Relaxed structures: Fm-3m PbSe(111) on Fd-3m Si(111)

6 cells of PbSe(111) on 8 of Si(111), with [11-2] along [10-1]; the film is strained by +2.1% and +2.1% in the plane and −2.6% along its normal. The learned potential PET-MAD placed the film on the substrate, for up to three pairs of terminations. DFT then relaxed up to 6 Å on each side of the interface, with the rest of the substrate held and the rest of the film rigid, and the same atoms of each slab alone.

The interface (8 H, 42 Pb, 42 Se and 128 Si atoms), relaxed in r2SCAN+rVV10:
220
Lattice="7.6806 0 0 0 13.3032 0 0 0 64" pbc="T T F"
H 0.012 0.006 6.87
H 3.852 0.006 6.87
H 1.932 3.332 6.87
H 5.772 3.332 6.87
H 0.012 6.657 6.87
H 3.852 6.657 6.87
H 1.932 9.983 6.87
H 5.772 9.983 6.87
Si 0.009 0.004 8.364
Si 3.849 0.004 8.364
Si 1.929 3.33 8.364
Si 5.769 3.33 8.364
Si 0.009 6.655 8.364
Si 3.849 6.655 8.364
Si 1.929 9.981 8.364
Si 5.769 9.981 8.364
Si 1.928 1.111 9.12
Si 5.768 1.111 9.12
Si 0.008 4.437 9.12
Si 3.848 4.437 9.12
Si 1.928 7.763 9.12
Si 5.768 7.763 9.12
Si 0.008 11.088 9.12
Si 3.848 11.088 9.12
Si 1.929 1.112 11.469
Si 5.77 1.112 11.469
Si 0.009 4.438 11.469
Si 3.85 4.438 11.469
Si 1.929 7.764 11.469
Si 5.77 7.764 11.469
Si 0.009 11.09 11.469
Si 3.85 11.09 11.469
Si 0.01 2.22 12.249
Si 3.85 2.22 12.249
Si 1.93 5.546 12.249
Si 5.77 5.546 12.249
Si 0.01 8.872 12.249
Si 3.85 8.872 12.249
Si 1.93 12.198 12.249
Si 5.77 12.198 12.249
Si 0 2.217 14.596
Si 3.84 2.217 14.596
Si 1.92 5.543 14.596
Si 5.76 5.543 14.596
Si 0 8.869 14.596
Si 3.84 8.869 14.596
Si 1.92 12.195 14.596
Si 5.76 12.195 14.596
Si 0 0 15.38
Si 3.84 0 15.38
Si 1.92 3.326 15.38
Si 5.76 3.326 15.38
Si 0 6.652 15.38
Si 3.84 6.652 15.38
Si 1.92 9.977 15.38
Si 5.76 9.977 15.38
Si 0 0 17.731
Si 3.84 0 17.731
Si 1.92 3.326 17.731
Si 5.76 3.326 17.731
Si 0 6.652 17.731
Si 3.84 6.652 17.731
Si 1.92 9.977 17.731
Si 5.76 9.977 17.731
Si 1.92 1.109 18.515
Si 5.76 1.109 18.515
Si 0 4.434 18.515
Si 3.84 4.434 18.515
Si 1.92 7.76 18.515
Si 5.76 7.76 18.515
Si 0 11.086 18.515
Si 3.84 11.086 18.515
Si 1.92 1.109 20.867
Si 5.76 1.109 20.867
Si 0 4.434 20.867
Si 3.84 4.434 20.867
Si 1.92 7.76 20.867
Si 5.76 7.76 20.867
Si 0 11.086 20.867
Si 3.84 11.086 20.867
Si 0 2.217 21.651
Si 3.84 2.217 21.651
Si 1.92 5.543 21.651
Si 5.76 5.543 21.651
Si 0 8.869 21.651
Si 3.84 8.869 21.651
Si 1.92 12.195 21.651
Si 5.76 12.195 21.651
Si 0 2.217 24.003
Si 3.84 2.217 24.003
Si 1.92 5.543 24.003
Si 5.76 5.543 24.003
Si 0 8.869 24.003
Si 3.84 8.869 24.003
Si 1.92 12.195 24.003
Si 5.76 12.195 24.003
Si 0 0 24.786
Si 3.84 0 24.786
Si 1.92 3.326 24.786
Si 5.76 3.326 24.786
Si 0 6.652 24.786
Si 3.84 6.652 24.786
Si 1.92 9.977 24.786
Si 5.76 9.977 24.786
Si 5.758 3.315 27.147
Si 0.024 6.656 27.134
Si 3.805 6.655 27.133
Si 5.763 10.026 27.142
Si 3.812 0.007 27.161
Si 1.903 3.304 27.153
Si 1.901 9.985 27.162
Si 0.008 13.292 27.175
Si 5.755 7.774 27.762
Si 5.752 1.1 27.924
Si 3.822 4.434 27.885
Si 7.677 4.447 27.919
Si 3.82 11.09 27.939
Si 1.905 1.118 28.024
Si 1.914 7.773 27.995
Si 0.001 11.086 28.029
Si 5.733 7.774 30.063
Si 5.76 1.064 30.291
Si 3.856 4.406 30.253
Si 7.574 4.423 30.303
Si 3.836 11.088 30.294
Si 1.867 1.086 30.445
Si 1.897 7.823 30.417
Si 7.657 11.039 30.431
Si 1.882 5.534 30.682
Si 3.854 2.197 31.025
Si 5.69 5.637 31.005
Si 3.909 8.861 31.044
Si 7.604 2.234 31.124
Si 7.551 8.786 31.129
Si 5.727 12.175 31.146
Si 1.931 12.147 31.213
Pb 5.609 3.151 33.244
Pb 5.555 7.693 33.186
Se 2.178 12.138 33.465
Pb 5.064 12.005 33.841
Se 2.985 3.196 34.737
Se 6.613 1.03 34.763
Se 6.758 5.293 34.834
Se 3.005 7.482 34.761
Se 6.754 9.687 34.909
Pb 0.49 3.177 36.409
Pb 4.145 5.331 36.378
Pb 0.528 7.534 36.365
Pb 4.141 1.153 36.465
Pb 4.226 9.54 36.49
Pb 0.213 11.962 36.59
Se 5.432 3.034 38.238
Se 1.556 5.317 38.243
Se 5.433 7.6 38.242
Se 1.547 9.774 38.193
Se 5.522 11.976 38.202
Se 1.561 0.869 38.255
Pb 6.707 0.887 39.943
Pb 2.867 3.104 39.943
Pb 6.707 5.322 39.943
Pb 2.867 7.539 39.943
Pb 6.707 9.756 39.943
Pb 2.867 11.973 39.943
Se 4.147 0.887 41.671
Se 0.307 3.104 41.671
Se 4.147 5.322 41.671
Se 0.307 7.539 41.671
Se 4.147 9.756 41.671
Se 0.307 11.973 41.671
Pb 1.587 0.887 43.399
Pb 5.427 3.104 43.399
Pb 1.587 5.322 43.399
Pb 5.427 7.539 43.399
Pb 1.587 9.756 43.399
Pb 5.427 11.973 43.399
Se 6.707 0.887 45.127
Se 2.867 3.104 45.127
Se 6.707 5.322 45.127
Se 2.867 7.539 45.127
Se 6.707 9.756 45.127
Se 2.867 11.973 45.127
Pb 4.147 0.887 46.855
Pb 0.307 3.104 46.855
Pb 4.147 5.322 46.855
Pb 0.307 7.539 46.855
Pb 4.147 9.756 46.855
Pb 0.307 11.973 46.855
Se 1.587 0.887 48.584
Se 5.427 3.104 48.584
Se 1.587 5.322 48.584
Se 5.427 7.539 48.584
Se 1.587 9.756 48.584
Se 5.427 11.973 48.584
Pb 6.707 0.887 50.312
Pb 2.867 3.104 50.312
Pb 6.707 5.322 50.312
Pb 2.867 7.539 50.312
Pb 6.707 9.756 50.312
Pb 2.867 11.973 50.312
Se 4.061 0.887 52.011
Se 4.061 5.321 52.011
Se 4.061 9.755 52.011
Se 0.387 3.103 52.077
Se 0.387 7.537 52.077
Se 0.387 11.972 52.077
Pb 1.609 0.887 53.727
Pb 1.609 5.321 53.727
Pb 1.609 9.756 53.727
Pb 5.485 3.103 53.833
Pb 5.485 7.538 53.833
Pb 5.485 11.972 53.833
Se 6.588 0.887 55.472
Se 6.588 5.322 55.472
Se 6.588 9.756 55.472
Se 3.025 3.103 55.6
Se 3.025 7.537 55.6
Se 3.025 11.972 55.6
Pb 4.283 0.887 56.958
Pb 4.283 5.322 56.958
Pb 4.283 9.756 56.958

The strained slab of Fm-3m PbSe(111) alone (42 Pb and 42 Se atoms), relaxed in r2SCAN+rVV10:
84
Lattice="7.6806 0 0 0 13.3032 0 0 0 38.4" pbc="T T F"
Pb 5.255 3.136 7.427
Pb 5.256 7.571 7.429
Pb 5.257 12.004 7.427
Se 6.55 0.919 8.741
Se 6.55 5.353 8.742
Se 6.552 9.788 8.741
Se 2.915 3.135 8.849
Se 2.916 7.569 8.85
Se 2.917 12.004 8.849
Pb 4.021 0.918 10.489
Pb 4.02 5.352 10.489
Pb 4.022 9.787 10.489
Pb 0.22 3.134 10.626
Pb 0.22 7.568 10.626
Pb 0.221 12.003 10.626
Se 1.472 0.917 12.255
Se 5.457 3.133 12.317
Se 1.472 5.351 12.255
Se 5.457 7.568 12.317
Se 1.473 9.786 12.254
Se 5.458 12.002 12.316
Pb 6.652 0.915 14.022
Pb 2.811 3.132 14.022
Pb 6.652 5.349 14.022
Pb 2.811 7.566 14.022
Pb 6.652 9.783 14.022
Pb 2.811 12.001 14.022
Se 4.091 0.915 15.75
Se 0.251 3.132 15.75
Se 4.091 5.349 15.75
Se 0.251 7.566 15.75
Se 4.091 9.783 15.75
Se 0.251 12.001 15.75
Pb 1.531 0.915 17.478
Pb 5.371 3.132 17.478
Pb 1.531 5.349 17.478
Pb 5.371 7.566 17.478
Pb 1.531 9.783 17.478
Pb 5.371 12.001 17.478
Se 6.652 0.915 19.206
Se 2.811 3.132 19.206
Se 6.652 5.349 19.206
Se 2.811 7.566 19.206
Se 6.652 9.783 19.206
Se 2.811 12.001 19.206
Pb 4.091 0.915 20.934
Pb 0.251 3.132 20.934
Pb 4.091 5.349 20.934
Pb 0.251 7.566 20.934
Pb 4.091 9.783 20.934
Pb 0.251 12.001 20.934
Se 1.531 0.915 22.662
Se 5.371 3.132 22.662
Se 1.531 5.349 22.662
Se 5.371 7.566 22.662
Se 1.531 9.783 22.662
Se 5.371 12.001 22.662
Pb 6.652 0.915 24.39
Pb 2.811 3.132 24.39
Pb 6.652 5.349 24.39
Pb 2.811 7.566 24.39
Pb 6.652 9.783 24.39
Pb 2.811 12.001 24.39
Se 4.005 0.914 26.09
Se 4.005 5.348 26.09
Se 4.005 9.783 26.09
Se 0.332 3.13 26.156
Se 0.332 7.565 26.156
Se 0.332 11.999 26.156
Pb 1.553 0.914 27.806
Pb 1.553 5.349 27.806
Pb 1.553 9.783 27.806
Pb 5.429 3.131 27.912
Pb 5.429 7.565 27.912
Pb 5.429 11.999 27.912
Se 6.532 0.914 29.55
Se 6.532 5.349 29.55
Se 6.532 9.783 29.55
Se 2.97 3.13 29.678
Se 2.97 7.565 29.678
Se 2.97 11.999 29.678
Pb 4.228 0.914 31.037
Pb 4.228 5.349 31.037
Pb 4.228 9.783 31.037
